Relaxed point defects in CaMg3Se4 (P-3m1)

Each is one defect in a periodic cell, named by the atoms that it adds and removes. Nearby atoms may have rearranged, and its site needn't be the most stable one. Unless it was free, the lattice is the bulk crystal's, which may come from another functional.

As in place of one Se atom (AsCa7Mg21Se27, charge +1), relaxed in r2SCAN:
56
Lattice="-7.8294 -6.7804 0 -9.7867 3.3902 0 0 0 -13.2151" pbc="T T T"
Ca -11.769 -0.005 -13.205
Se -11.69 -4.535 -11.439
Se -9.797 -1.126 -11.387
Se -5.871 -1.093 -11.411
Se -1.974 -1.144 -11.406
Se -7.809 -4.519 -11.324
Se -13.757 -1.15 -11.275
Se -7.841 2.309 -11.276
Mg -13.507 -3.497 -9.901
Mg -3.931 0.015 -9.851
Mg -9.781 -3.363 -9.832
Mg -5.923 -3.263 -9.813
Mg -11.759 -0.022 -9.816
Mg -7.836 0.019 -9.829
Mg -0.135 -0.013 -9.82
Se -9.868 -5.674 -8.277
Se -7.832 -2.167 -8.264
Se -11.791 -2.278 -8.219
Se -3.904 -2.227 -8.243
Se -9.821 1.105 -8.23
Se -5.903 1.199 -8.217
Se -15.989 -2.07 -7.618
Mg -9.691 -3.439 -6.66
Mg -5.717 -3.062 -6.598
Mg -11.741 -0.068 -6.604
Mg -7.826 0.009 -6.618
Mg -3.928 0.057 -6.63
Mg -10.042 3.12 -6.61
Mg -13.732 -3.371 -6.545
As -7.542 -4.691 -5.46
Se -11.684 -4.514 -5.023
Se -9.75 -1.181 -5.038
Se -2.008 -1.199 -5.003
Se -13.6 -1.136 -4.978
Se -5.835 -1.061 -5.01
Se -7.799 2.16 -4.994
Mg -5.796 -3.453 -3.493
Mg -9.701 3.343 -3.5
Mg -13.703 -3.426 -3.408
Mg -9.975 -3.268 -3.355
Mg -11.733 -0.026 -3.401
Mg -7.822 -0.008 -3.423
Mg -3.896 0.009 -3.428
Se -9.727 -5.624 -1.975
Se -7.823 -2.311 -1.97
Se -15.648 -2.276 -1.885
Se -3.914 -2.269 -1.861
Se -9.789 1.105 -1.86
Se -5.857 1.123 -1.85
Se -11.786 -2.252 -1.804
Ca -3.886 -0.005 -0.063
Ca -17.61 -3.388 -0.03
Ca -13.733 -3.396 0.001
Ca -9.74 -3.387 -0.027
Ca -5.873 -3.397 -0.03
Ca -7.836 -0.001 -0.024

As in place of one Se atom (AsCa7Mg21Se27, charge +3), loosely relaxed in r2SCAN:
56
Lattice="-7.8294 -6.7804 0 -9.7867 3.3902 0 0 0 -13.2151" pbc="T T T"
Ca -7.827 -6.772 -13.185
Ca -13.736 -3.385 -13.206
Ca -11.775 0.017 -13.147
Se -9.798 -1.099 -11.383
Se -5.896 -1.119 -11.419
Se -11.671 -4.536 -11.333
Se -7.83 -4.508 -11.336
Se -13.748 -1.142 -11.29
Se -1.971 -1.08 -11.305
Se -7.804 2.287 -11.312
Mg -13.567 -3.486 -9.898
Mg -9.74 -3.27 -9.87
Mg -5.909 -3.3 -9.863
Mg -4.063 -0.053 -9.914
Mg -7.806 0.023 -9.855
Mg -11.777 0.025 -9.835
Mg -9.78 3.378 -9.808
Se -7.824 -2.127 -8.255
Se -9.775 1.072 -8.281
Se -11.869 -2.181 -8.235
Se -3.865 -2.126 -8.222
Se -5.808 1.186 -8.188
Se -9.642 -5.429 -8.067
Se -15.789 -2.074 -8.081
Mg -9.947 -3.059 -6.726
Mg -5.741 -3.081 -6.713
Mg -13.687 -3.385 -6.572
Mg -11.88 -0.042 -6.601
Mg -7.728 -0.037 -6.624
Mg -3.882 0.067 -6.577
As -7.815 -5.153 -6.448
Mg -9.776 2.519 -6.32
Se -11.648 -4.47 -5.02
Se -13.823 -1.127 -5.022
Se -9.815 -1.114 -5.014
Se -5.866 -1.144 -4.988
Se -2.033 -1.216 -4.918
Se -7.725 2.158 -4.936
Mg -13.684 -3.386 -3.364
Mg -11.799 -0.03 -3.352
Mg -7.81 -0.041 -3.371
Mg -3.917 0.054 -3.361
Mg -5.675 -3.28 -3.3
Mg -9.98 -3.25 -3.308
Mg -9.781 3.161 -3.26
Se -9.73 -5.616 -1.952
Se -7.824 -2.32 -1.971
Se -15.705 -2.253 -1.946
Se -11.816 -2.231 -1.805
Se -3.881 -2.226 -1.791
Se -9.795 1.055 -1.801
Se -5.852 1.135 -1.846
Ca -9.76 -3.376 -0.005
Ca -5.885 -3.42 -0.001
Ca -7.825 -0.008 -0.017
Ca -3.877 0.037 -0.021

As in place of one Se atom (AsCa7Mg21Se27, charge +2, atomic moments summing to 0.5 μB), relaxed in r2SCAN:
56
Lattice="-7.8294 -6.7804 0 -9.7867 3.3902 0 0 0 -13.2151" pbc="T T T"
Ca -13.698 -3.398 -13.205
Ca -11.731 0.024 -13.161
Ca -3.874 0.036 -13.21
Ca -9.778 3.387 -13.212
Se -5.9 -1.168 -11.415
Se -13.694 -1.13 -11.355
Se -9.769 -1.116 -11.373
Se -7.791 2.24 -11.369
Se -11.687 -4.536 -11.269
Se -7.833 -4.535 -11.308
Se -1.943 -1.062 -11.254
Mg -4.099 -0.092 -9.901
Mg -17.488 -3.415 -9.796
Mg -13.689 -3.4 -9.813
Mg -5.852 -3.413 -9.84
Mg -9.734 -3.286 -9.81
Mg -11.737 0.018 -9.821
Mg -7.788 -0.009 -9.828
Se -15.607 -2.285 -8.185
Se -11.778 -2.208 -8.229
Se -7.792 -2.227 -8.205
Se -3.861 -2.193 -8.228
Se -9.738 1.061 -8.233
Se -5.789 1.12 -8.19
Se -9.511 -5.513 -7.745
Mg -5.745 -3.325 -6.712
Mg -13.684 -3.397 -6.607
Mg -9.955 -3.009 -6.63
Mg -11.779 0.027 -6.601
Mg -7.753 -0.037 -6.613
Mg -3.89 0.006 -6.553
Mg -9.56 3.001 -6.598
As -8.273 -4.798 -5.656
Se -11.782 -4.499 -4.987
Se -5.875 -1.21 -5.007
Se -1.969 -1.195 -4.982
Se -13.779 -1.135 -5.019
Se -9.824 -1.07 -4.97
Se -7.759 2.169 -4.974
Mg -13.697 -3.404 -3.385
Mg -9.95 -3.31 -3.393
Mg -11.765 0.007 -3.369
Mg -7.8 -0.04 -3.39
Mg -3.903 0.014 -3.384
Mg -9.791 3.201 -3.397
Mg -5.652 -3.29 -3.305
Se -15.698 -2.257 -1.953
Se -7.822 -2.336 -1.964
Se -9.738 -5.632 -1.939
Se -11.783 -2.237 -1.816
Se -3.857 -2.227 -1.787
Se -9.775 1.084 -1.814
Se -5.854 1.112 -1.843
Ca -9.775 -3.399 0
Ca -5.876 -3.434 -0.004
Ca -7.818 -0.031 -0.028

As in place of one Se atom (AsCa16Mg48Se63, charge -1), relaxed in r2SCAN:
128
Lattice="0 0 13.2151 15.6587 0 0 7.8294 13.5609 0" pbc="T T T"
Ca 7.83 0.002 0.005
Ca 15.66 6.786 0.007
Ca 13.702 10.171 0.005
Ca 17.618 10.171 0.005
Ca 11.75 13.559 0.007
Ca 19.57 13.559 0.007
Se 3.922 2.263 1.858
Se 7.83 2.266 1.859
Se 11.739 2.264 1.858
Se 15.66 2.261 1.863
Se 5.875 5.651 1.859
Se 9.786 5.651 1.859
Se 13.697 5.654 1.859
Se 17.623 5.654 1.859
Se 7.83 9.038 1.859
Se 11.74 9.038 1.859
Se 15.66 9.042 1.865
Se 19.58 9.038 1.859
Se 9.788 12.424 1.859
Se 13.703 12.43 1.865
Se 17.616 12.431 1.865
Se 21.531 12.424 1.859
Mg 3.912 0.002 3.423
Mg 7.83 0.004 3.426
Mg 11.748 0.002 3.423
Mg 1.96 3.391 3.435
Mg 5.864 3.392 3.428
Mg 9.796 3.393 3.428
Mg 13.701 3.391 3.435
Mg 3.914 6.771 3.428
Mg 7.83 6.78 3.426
Mg 11.747 6.771 3.428
Mg 15.66 6.776 3.424
Mg 5.879 10.177 3.428
Mg 9.78 10.176 3.428
Mg 13.698 10.168 3.427
Mg 17.621 10.168 3.426
Mg 7.83 13.558 3.435
Se 1.976 1.119 4.984
Se 5.878 1.124 5.014
Se 9.782 1.125 5.014
Se 13.683 1.119 4.984
Se 3.907 4.515 5.028
Se 7.83 4.518 5.017
Se 11.753 4.515 5.028
Se 15.66 4.541 4.985
Se 5.872 7.91 5.018
Se 9.788 7.91 5.018
Se 13.703 7.917 5.014
Se 17.616 7.917 5.014
Se 7.83 11.309 5.028
Se 11.751 11.297 5.014
Se 15.659 11.3 5.02
Se 19.567 11.298 5.014
Mg 3.908 0.005 6.613
Mg 7.83 0.001 6.613
Mg 11.753 0.006 6.613
Mg 5.864 3.383 6.613
Mg 9.798 3.384 6.613
Mg 7.831 6.781 6.609
Mg 11.757 6.777 6.613
Mg 15.661 6.773 6.613
Mg 19.563 6.777 6.613
Mg 9.789 10.183 6.613
Mg 13.702 10.171 6.614
Mg 17.618 10.172 6.614
Mg 21.53 10.184 6.613
Mg 15.659 0.096 6.657
Mg 13.786 3.344 6.657
Mg 17.536 3.343 6.657
Se 3.944 2.253 8.199
Se 7.831 2.264 8.201
Se 11.719 2.254 8.199
As 15.66 2.261 8.198
Se 5.876 5.654 8.198
Se 9.787 5.654 8.197
Se 13.698 5.682 8.199
Se 17.624 5.682 8.199
Se 7.831 9.041 8.198
Se 11.745 9.042 8.201
Se 15.661 9.047 8.202
Se 19.576 9.043 8.201
Se 9.81 12.413 8.199
Se 13.706 12.431 8.202
Se 17.615 12.432 8.202
Se 21.51 12.414 8.199
Mg 13.787 3.345 9.75
Mg 3.907 0.007 9.793
Mg 7.831 0.002 9.794
Mg 11.755 0.008 9.793
Mg 15.66 0.097 9.75
Mg 17.535 3.344 9.75
Mg 5.861 3.385 9.789
Mg 9.801 3.385 9.789
Mg 7.831 6.782 9.79
Mg 11.758 6.775 9.79
Mg 15.661 6.772 9.793
Mg 19.563 6.775 9.79
Mg 9.788 10.186 9.79
Mg 13.703 10.172 9.794
Mg 17.618 10.173 9.794
Mg 21.532 10.187 9.789
Se 3.906 4.516 11.344
Se 11.756 4.516 11.344
Se 7.831 11.313 11.344
Se 1.975 1.122 11.39
Se 5.879 1.127 11.362
Se 9.782 1.127 11.362
Se 13.686 1.122 11.39
Se 7.831 4.52 11.353
Se 15.66 4.541 11.39
Se 5.872 7.913 11.353
Se 9.789 7.913 11.353
Se 13.704 7.919 11.362
Se 17.616 7.919 11.362
Se 11.752 11.299 11.362
Se 15.66 11.302 11.363
Se 19.568 11.3 11.362
Ca 1.96 3.392 13.212
Ca 5.867 3.394 13.209
Ca 9.794 3.394 13.209
Ca 13.701 3.392 13.212
Ca 3.915 6.774 13.209
Ca 7.83 6.781 13.211
Ca 11.745 6.774 13.209
Ca 5.879 10.175 13.209
Ca 9.781 10.175 13.209
Ca 7.83 13.559 13.212

As in place of one Se atom (AsCa16Mg48Se63, atomic moments summing to 0.5 μB), relaxed in r2SCAN:
128
Lattice="0 0 13.2151 15.6587 0 0 7.8294 13.5609 0" pbc="T T T"
Ca 1.951 3.38 0.004
Ca 5.866 3.375 0.001
Ca 9.775 3.376 0.001
Ca 13.69 3.381 0.003
Ca 7.818 6.769 0
Ca 15.65 6.764 0
Ca 13.696 10.15 -0.001
Ca 9.78 10.161 -0.001
Ca 11.75 13.54 0.01
Ca 15.655 13.541 0.005
Ca 19.558 13.545 0.008
Ca 7.823 13.55 0.014
Se 3.912 2.244 1.862
Se 7.821 2.242 1.863
Se 11.731 2.247 1.862
Se 15.65 2.25 1.86
Se 5.864 5.636 1.861
Se 9.773 5.637 1.861
Se 13.685 5.64 1.858
Se 17.614 5.64 1.858
Se 7.821 9.03 1.859
Se 11.735 9.024 1.86
Se 15.654 9.021 1.86
Se 19.569 9.025 1.86
Se 9.783 12.412 1.862
Se 13.701 12.405 1.866
Se 17.61 12.407 1.865
Se 21.523 12.414 1.862
Mg 5.861 3.372 3.424
Mg 9.777 3.375 3.424
Mg 13.693 3.382 3.424
Mg 17.605 3.384 3.419
Mg 3.907 6.762 3.422
Mg 7.818 6.767 3.421
Mg 11.733 6.762 3.422
Mg 15.649 6.758 3.419
Mg 13.698 10.144 3.425
Mg 17.611 10.148 3.424
Mg 5.861 10.155 3.419
Mg 9.783 10.155 3.42
Mg 7.822 13.55 3.405
Mg 11.748 13.539 3.421
Mg 15.656 13.541 3.425
Mg 19.562 13.545 3.421
Se 1.967 1.106 4.99
Se 5.873 1.108 5.015
Se 9.774 1.112 5.014
Se 13.683 1.111 4.993
Se 3.907 4.499 5.02
Se 7.816 4.506 5.017
Se 11.727 4.505 5.021
Se 15.647 4.515 4.995
Se 5.865 7.899 5.016
Se 9.772 7.899 5.017
Se 13.689 7.894 5.017
Se 17.612 7.893 5.018
Se 7.824 11.29 5.012
Se 11.738 11.284 5.024
Se 15.656 11.278 5.018
Se 19.571 11.288 5.023
Mg 0.009 0 6.55
Mg 11.729 0.002 6.607
Mg 1.958 3.328 6.6
Mg 5.869 3.373 6.609
Mg 9.762 3.379 6.609
Mg 13.676 3.35 6.609
Mg 3.907 6.761 6.602
Mg 7.815 6.774 6.605
Mg 11.725 6.77 6.605
Mg 15.647 6.75 6.602
Mg 13.701 10.149 6.609
Mg 9.776 10.167 6.602
Mg 17.61 10.152 6.609
Mg 21.529 10.17 6.599
Mg 11.758 13.549 6.607
Mg 15.657 13.542 6.61
Se 3.941 2.242 8.2
Se 7.819 2.248 8.2
Se 11.692 2.25 8.199
As 15.635 2.361 8.196
Se 5.862 5.647 8.197
Se 9.767 5.65 8.198
Se 13.684 5.646 8.197
Se 17.598 5.628 8.198
Se 11.729 9.04 8.198
Se 15.653 9.019 8.198
Se 19.572 9.04 8.198
Se 7.819 9.053 8.197
Se 13.703 12.41 8.2
Se 17.612 12.415 8.2
Se 9.774 12.467 8.198
Se 21.542 12.483 8.198
Mg 11.73 0.002 9.796
Mg 15.665 0.027 9.844
Mg 1.967 3.332 9.801
Mg 13.672 3.345 9.795
Mg 5.871 3.376 9.793
Mg 9.766 3.379 9.792
Mg 15.647 6.749 9.794
Mg 3.908 6.765 9.795
Mg 7.817 6.775 9.792
Mg 11.727 6.768 9.794
Mg 9.776 10.171 9.797
Mg 13.701 10.151 9.792
Mg 17.609 10.153 9.791
Mg 21.53 10.175 9.797
Mg 15.657 13.545 9.795
Mg 11.758 13.552 9.797
Se 11.728 4.506 11.35
Se 19.568 11.292 11.349
Se 1.97 1.107 11.387
Se 5.873 1.113 11.361
Se 9.775 1.116 11.361
Se 13.682 1.11 11.385
Se 3.91 4.504 11.351
Se 7.818 4.512 11.355
Se 15.649 4.504 11.367
Se 5.865 7.905 11.351
Se 9.773 7.904 11.352
Se 13.69 7.894 11.352
Se 17.609 7.894 11.351
Se 7.824 11.299 11.354
Se 11.74 11.287 11.35
Se 15.654 11.283 11.356
Ca 3.909 6.765 13.212
Ca 11.73 6.765 13.213
Ca 17.612 10.152 13.213
Ca 21.523 10.162 13.214
